Relaxed structures: C2/m BaBiO3(111) on I-42d AgAlSe2(101)

2 cells of BaBiO3(111) on 3 of AgAlSe2(101), with [1-32] along [1-3-1]; the film is strained by +2.9% and +1.2% in the plane and −1.8% along its normal. The learned potential PET-MAD placed the film on the substrate, for up to three pairs of terminations. DFT then relaxed up to 6 Å on each side of the interface, with the rest of the substrate held and the rest of the film rigid, and the same atoms of each slab alone.

The interface (Ag24Al24Ba32Bi32O96Se48), relaxed in r2SCAN+rVV10:
256
Lattice="8.9642 6.2045 0 -8.9642 6.2045 0 0 0 57.6" pbc="T T F"
Se -7.383 6.733 6.583
Se -1.407 6.733 6.583
Se 4.569 6.733 6.583
Se -4.319 4.367 7.407
Se 1.657 4.367 7.407
Se -1.331 10.572 7.407
Al 2.615 2.254 7.691
Al -0.373 8.458 7.691
Al 5.603 8.458 7.691
Al -2.96 6.144 8.243
Al 3.016 6.144 8.243
Al 0.028 12.348 8.243
Se -1.349 1.885 8.83
Se -4.338 8.09 8.83
Se 1.639 8.09 8.83
Ag 0.173 3.979 9.536
Ag -2.815 10.183 9.536
Ag 3.161 10.183 9.536
Se -7.697 5.691 10.262
Se -1.721 5.691 10.262
Se 4.255 5.691 10.262
Ag -5.964 7.609 10.849
Ag 0.012 7.609 10.849
Ag 5.988 7.609 10.849
Se -4.482 3.408 11.753
Se 1.494 3.408 11.753
Se -1.494 9.613 11.753
Al -2.988 5.214 12.216
Al 2.988 5.214 12.216
Al 0 11.418 12.216
Se -1.276 0.92 12.871
Se -4.264 7.125 12.871
Se 1.712 7.125 12.871
Al 0 2.831 13.526
Al -2.988 9.036 13.526
Al 2.988 9.036 13.526
Se -1.494 4.637 13.989
Se 4.482 4.637 13.989
Se 1.494 10.842 13.989
Ag -5.976 6.653 14.835
Ag 0 6.653 14.835
Ag 5.976 6.653 14.835
Se 1.276 2.359 15.49
Se -1.712 8.564 15.49
Se 4.264 8.564 15.49
Ag -2.988 4.27 16.144
Ag 2.988 4.27 16.144
Ag 0 10.475 16.144
Se -4.482 6.286 16.99
Se 1.494 6.286 16.99
Se 7.47 6.286 16.99
Al 0 1.887 17.454
Al -2.988 8.092 17.454
Al 2.988 8.092 17.454
Se -1.276 3.798 18.108
Se 4.7 3.798 18.108
Se 1.712 10.003 18.108
Al -5.976 5.709 18.763
Al 0 5.709 18.763
Al 5.976 5.709 18.763
Se 1.494 1.311 19.227
Se -1.494 7.515 19.227
Se 4.482 7.515 19.227
Ag -2.988 3.326 20.073
Ag 2.988 3.326 20.073
Ag 0 9.531 20.073
Se -4.7 5.237 20.727
Se 1.276 5.237 20.727
Se 7.252 5.237 20.727
Ag 3.047 7.072 21.415
Ag 0.136 0.82 21.489
Ag -2.793 6.99 21.48
Se -1.446 2.878 22.132
Se -4.392 9.041 22.084
Se 1.486 9.07 22.232
Al 6.047 4.594 22.675
Al -6.008 4.713 22.652
Al -0.045 4.732 22.664
Se 4.821 6.569 23.309
Se -7.133 6.642 23.479
Se -1.337 6.526 23.624
Al -2.915 2.371 23.943
Al 3.21 2.38 23.989
Al -0.041 8.502 23.998
Se 1.573 4.137 24.308
Se -4.382 4.234 24.312
Se -1.486 10.32 24.523
Ag -0.438 0.323 24.719
Ag 2.763 6.365 24.819
Ag -3.253 6.347 25.634
Ag 5.084 4.991 25.828
Se 1.487 8.252 25.905
Se -2.041 1.927 26.013
Ag 0.42 2.737 26.031
Se -4.637 8.555 25.997
Ag -5.622 3.897 26.495
O 0.758 7.635 27.402
O 5.353 5.798 27.891
O -3.342 5.86 27.855
O 0.977 1.97 28.029
O -5.717 4.06 28.685
Bi -3.463 3.981 28.768
Ba -5.745 6.886 28.821
Bi 0.805 10.043 28.826
Bi 5.384 3.923 28.869
Ba 3.124 6.856 28.914
Ba -1.354 7.02 28.951
Ba 7.539 6.954 28.983
O 2.993 4.042 29.119
O -1.157 3.694 29.203
Bi 0.936 3.699 29.155
O -1.372 9.923 29.2
O -8.075 5.651 29.933
O 0.823 5.683 29.91
O -3.752 8.007 30.224
O 5.199 8.007 30.213
O 1.116 8.762 30.464
O -3.52 4.942 30.708
O 5.413 4.949 30.764
O 1.031 2.668 30.915
O -1.407 7.009 31.799
O 7.536 6.987 31.779
Bi -8.056 6.808 31.901
Bi -3.573 6.803 31.896
Bi 0.884 6.824 31.904
Bi 5.384 6.816 31.899
Ba -1.396 9.893 31.923
Ba 3.186 9.921 31.851
Ba -1.408 3.671 31.973
Ba 3.224 3.737 31.98
O -5.703 6.558 32.041
O 3.241 6.605 32.041
O -3.653 8.565 33.1
O 5.311 8.565 33.1
O 0.629 4.952 33.209
O 0.629 11.156 33.209
O -3.29 5.604 33.617
O 5.674 5.604 33.617
O 0.988 1.987 33.728
O 0.988 8.191 33.728
O 3.062 3.933 34.736
O 3.062 10.137 34.736
Bi -3.554 3.738 34.924
Bi 0.928 3.737 34.924
Ba -5.816 6.832 34.901
Ba 3.148 6.832 34.901
Ba -1.296 6.852 34.944
Ba 7.668 6.852 34.944
Bi -3.554 9.943 34.924
Bi 0.928 9.941 34.924
O -1.208 3.527 35.107
O -1.209 9.732 35.107
O 0.861 5.485 36.124
O 0.861 11.69 36.124
O -3.822 8.076 36.233
O 5.143 8.076 36.233
O 1.223 2.524 36.64
O 1.223 8.729 36.64
O -3.462 5.111 36.752
O 5.502 5.111 36.752
O -1.389 7.057 37.759
O 7.576 7.057 37.759
Ba -1.302 3.752 37.925
Bi -8.004 6.863 37.947
Bi -3.523 6.861 37.947
Bi 0.96 6.863 37.947
Bi 5.441 6.861 37.947
Ba -1.302 9.957 37.925
Ba 3.218 3.772 37.967
Ba 3.218 9.976 37.967
O -5.659 6.652 38.13
O 3.305 6.652 38.13
O -3.589 8.61 39.147
O 5.375 8.61 39.147
O 0.692 4.996 39.256
O 0.692 11.2 39.256
O -3.227 5.649 39.664
O 5.737 5.649 39.664
O 1.052 2.031 39.775
O 1.052 8.236 39.775
O 3.125 3.977 40.782
O 3.125 10.181 40.782
Ba -5.753 6.877 40.948
Ba 3.212 6.877 40.948
Bi -3.49 3.783 40.97
Bi 0.991 3.781 40.971
Ba -1.232 6.896 40.991
Ba 7.732 6.896 40.991
Bi -3.49 9.987 40.97
Bi 0.991 9.986 40.971
O -1.145 3.571 41.154
O -1.145 9.776 41.154
O 0.925 5.529 42.17
O 0.925 11.734 42.17
O -3.758 8.12 42.279
O 5.206 8.12 42.279
O 1.287 2.569 42.687
O 1.287 8.773 42.687
O -3.398 5.156 42.798
O 5.566 5.156 42.798
O -1.325 7.101 43.805
O 7.639 7.101 43.805
Ba -1.239 3.797 43.971
Ba 3.282 3.816 44.014
Bi -7.941 6.907 43.994
Bi -3.459 6.906 43.994
Bi 1.023 6.907 43.994
Bi 5.505 6.906 43.994
Ba -1.239 10.001 43.971
Ba 3.282 10.021 44.014
O -5.595 6.696 44.177
O 3.369 6.696 44.177
O -3.525 2.45 45.193
O -3.525 8.654 45.193
O 0.756 5.04 45.302
O 0.756 11.245 45.302
O -3.163 5.693 45.71
O 5.801 5.693 45.71
O 1.116 2.076 45.822
O 1.116 8.28 45.822
O -5.792 4.029 46.875
O 3.172 4.029 46.875
Bi -3.412 3.798 47.008
Bi 1.043 3.821 47.025
Ba -5.764 6.899 46.981
Ba -1.105 6.945 46.977
Ba 3.2 6.899 46.981
Ba 7.859 6.945 46.977
Bi -3.412 10.002 47.008
Bi 1.043 10.025 47.025
O -1.114 3.633 47.129
O -1.114 9.838 47.129
O -7.962 5.702 48.142
O 1.002 5.702 48.142
O -3.519 7.924 48.058
O 5.445 7.924 48.058
O 1.201 2.605 48.674
O 1.201 8.809 48.674
O -3.366 4.919 49.14
O 5.598 4.919 49.14
O -1.288 6.845 49.814
O 7.677 6.845 49.814
Bi -3.436 6.903 49.847
Bi 5.528 6.903 49.847
O -5.563 6.599 49.869
O 3.401 6.599 49.869
Ba -1.134 3.554 50.025
Ba -1.134 9.758 50.025
Ba 3.279 3.662 50.058
Bi -7.908 6.539 50.126
Bi 1.056 6.539 50.126
Ba 3.279 9.866 50.058
O 1.028 4.678 50.952
O -3.47 8.545 51.019
O 5.494 8.545 51.019
O 1.028 10.882 50.952
